Crystal record: RbScC2O6 (R-3)

This crystal was built from RbAlC2O6 (R-3; itself a constructed crystal) by replacing Al by Sc.

Our DFT code relaxed the cell in r2SCAN, with our DFT code's soft PAW datasets, plane waves to 500 eV, Gaussian smearing of 0.02 eV. A copy was also relaxed with the hybrid HSE06 (our DFT code) and PBEsol (our DFT code).

Computing times, on virtual CPUs of a shared AMD EPYC server
Method | k-points | One run
r2SCAN (our DFT code) | 6×6×6 | 33 s on 1 CPU
PBEsol (our DFT code) | 6×6×6 | 18 s on 1 CPU
r2SCAN+D3(BJ) (our DFT code) | 6×6×6 | 15 s on 1 CPU
mBEEF (VASP) | 6×6×6 | not given
DD-r2SCANH (our DFT code) | 3×3×3 | 34 s on 1 CPU
HSE06 (our DFT code) | 3×3×3 | 29 s on 1 CPU
RPA@r2SCAN (VASP) | n/a | not given
One run is the wall time to compute the 10-atom cell from scratch, at fixed geometry with those k-points, plus any analysis of its bands, orbitals and charges, which differs between methods. One run of DD-r2SCANH (our DFT code) leaves out the run for its permittivity. Semilocal runs correct the energies, forces and stresses of HSE06 (our DFT code) for a coarse k-mesh, and a single run's time leaves them out. The RPA's time for a cell covers about twenty starts of its program, on the primitive cell and several k-meshes, which count as one run.

The formation energy's elemental references include diamond-cubic C. The HSE06 k-mesh is coarse, which can put its gap about 0.05 eV off.

The crystal is trigonal (R-3). Its primitive cell in fractional coordinates:
a, b, c = 5.099, 5.099, 6.707 Å; α, β, γ = 112.34°, 112.34°, 60°
C 0.7676 0.7676 0.3029
C 0.2324 0.2324 0.6971
O 0.5767 0.6706 0.2987
O 0.4233 0.3294 0.7013
O 0.6706 0.0515 0.2987
O 0.3294 0.9485 0.7013
O 0.0515 0.5767 0.2987
O 0.9485 0.4233 0.7013
Sc 0.5 0.5 0.5
Rb 0 0 0

Sc has 6 O at 2.09 Å.

Property | r2SCAN | HSE06 | PBEsol
Band gap (eV) | 4.01 | 5.55 | 3.52
Formation energy (eV/atom) | −2.292 | −2.223 | −2.190
Volume per atom (Å³) | 13.57 | 13.89 | 13.54
Mean static permittivity | 7.8 | n/a | 8.5
Bulk modulus (GPa) | n/a | 46 | 46
Harmonic-mean electron mass (m_e) | 1.171 | 1.127 | 1.159

In r2SCAN the gap is direct; the valence edge is mainly O p; the conduction edge is mainly Sc d and C p. The hybrid DD-r2SCANH in our DFT code disagrees on the band gap, giving 7.84 eV.

At 0 K, r2SCAN finds no imaginary vibration at the zone centre. The RPA's numerical error is about 5 meV per atom in a crystal with a clear gap and 15 in one without, or at times three times that, so it doesn't resolve smaller differences. In RPA@r2SCAN (VASP), at the r2SCAN geometry, this crystal's formation energy from the elements is −2.247 eV/atom.